Relaxed crystal structures

Ni3Zn2B (Immm), relaxed in r2SCAN:
{"group": "Immm", "cell": {"a": 2.634, "b": 6.552, "c": 14.687}, "sites": [["Ni", "4i", 0, 0, 0.3691], ["Ni", "8l", 0, 0.1922, 0.1873], ["Zn", "4g", 0, 0.3094, 0], ["Zn", "4j", 0.5, 0, 0.081], ["B", "4j", 0.5, 0, 0.2587]]}

Ni2ZnB (C2/m), no spin, relaxed in r2SCAN:
{"group": "C2/m", "cell": {"a": 9.446, "b": 2.818, "c": 5.938, "beta": 92.86}, "sites": [["Ni", "4i", 0.4605, 0, 0.1979], ["Ni", "4i", 0.7293, 0, 0.164], ["Zn", "4i", 0.1307, 0, 0.4672], ["B", "4i", 0.0945, 0, 0.0512]]}

Ni2Zn2B (C2/m), relaxed in r2SCAN:
{"group": "C2/m", "cell": {"a": 9.506, "b": 2.794, "c": 8.716, "beta": 112.69}, "sites": [["Ni", "4i", 0.5968, 0, 0.1474], ["Ni", "4i", 0.3182, 0, 0.1215], ["Zn", "4i", 0.0076, 0, 0.3449], ["Zn", "4i", 0.2919, 0, 0.393], ["B", "4i", 0.9192, 0, 0.0356]]}

Ni9Zn7B4 (Pm), relaxed in r2SCAN:
{"group": "Pm", "cell": {"a": 9.481, "b": 2.798, "c": 8.607, "beta": 113.05}, "sites": [["Ni", "1a", 0.597, 0, 0.149], ["Ni", "1a", 0.3984, 0, 0.8494], ["Ni", "1b", 0.0979, 0.5, 0.1529], ["Ni", "1b", 0.9024, 0.5, 0.8569], ["Ni", "1a", 0.3197, 0, 0.1242], ["Ni", "1a", 0.6812, 0, 0.8828], ["Ni", "1b", 0.8194, 0.5, 0.125], ["Ni", "1b", 0.1801, 0.5, 0.8805], ["Ni", "1a", 0.0083, 0, 0.3551], ["Zn", "1a", 0.9911, 0, 0.6554], ["Zn", "1b", 0.5099, 0.5, 0.3494], ["Zn", "1b", 0.4896, 0.5, 0.6559], ["Zn", "1a", 0.2843, 0, 0.3929], ["Zn", "1a", 0.7073, 0, 0.6091], ["Zn", "1b", 0.8027, 0.5, 0.3954], ["Zn", "1b", 0.1957, 0.5, 0.5959], ["B", "1a", 0.9244, 0, 0.0504], ["B", "1a", 0.0795, 0, 0.9672], ["B", "1b", 0.4189, 0.5, 0.037], ["B", "1b", 0.5784, 0.5, 0.9636]]}

Ni2B (C2/m), no spin, relaxed in r2SCAN:
{"group": "C2/m", "cell": {"a": 9.373, "b": 2.956, "c": 5.572, "beta": 137.24}, "sites": [["Ni", "4i", 0.5825, 0, 0.3023], ["Ni", "4i", 0.8211, 0, 0.233], ["B", "4i", 0.1324, 0, 0.0946]]}

Ni4Zn3B2 (C2/m), relaxed in r2SCAN:
{"group": "C2/m", "cell": {"a": 9.506, "b": 2.837, "c": 14.219, "beta": 101.41}, "sites": [["Ni", "4i", 0.6858, 0, 0.0543], ["Ni", "4i", 0.9623, 0, 0.0748], ["Ni", "4i", 0.8295, 0, 0.2212], ["Ni", "4i", 0.5579, 0, 0.2097], ["Zn", "4i", 0.2056, 0, 0.3361], ["Zn", "4i", 0.4791, 0, 0.3629], ["Zn", "4i", 0.8599, 0, 0.4863], ["B", "4i", 0.3424, 0, 0.1133], ["B", "4i", 0.1724, 0, 0.1597]]}

Ni9Zn7B4 (Cm), relaxed in r2SCAN:
{"group": "Cm", "cell": {"a": 9.494, "b": 2.815, "c": 17.108, "beta": 112.91}, "sites": [["Ni", "2a", 0.7025, 0, 0.048], ["Ni", "2a", 0.2938, 0, 0.9503], ["Ni", "2a", 0.9839, 0, 0.0649], ["Ni", "2a", 0.0117, 0, 0.933], ["Ni", "2a", 0.9014, 0, 0.1972], ["Ni", "2a", 0.0965, 0, 0.8016], ["Ni", "2a", 0.6223, 0, 0.1844], ["Ni", "2a", 0.3729, 0, 0.8127], ["Ni", "2a", 0.288, 0, 0.4449], ["Zn", "2a", 0.7018, 0, 0.5411], ["Zn", "2a", 0.3088, 0, 0.2954], ["Zn", "2a", 0.6843, 0, 0.6999], ["Zn", "2a", 0.6012, 0, 0.3256], ["Zn", "2a", 0.4016, 0, 0.6766], ["Zn", "2a", -0.0073, 0, 0.4212], ["Zn", "2a", 0.9847, 0, 0.568], ["B", "2a", 0.3777, 0, 0.1006], ["B", "2a", 0.6183, 0, 0.8974], ["B", "2a", 0.2231, 0, 0.1416], ["B", "2a", 0.7737, 0, 0.8568]]}
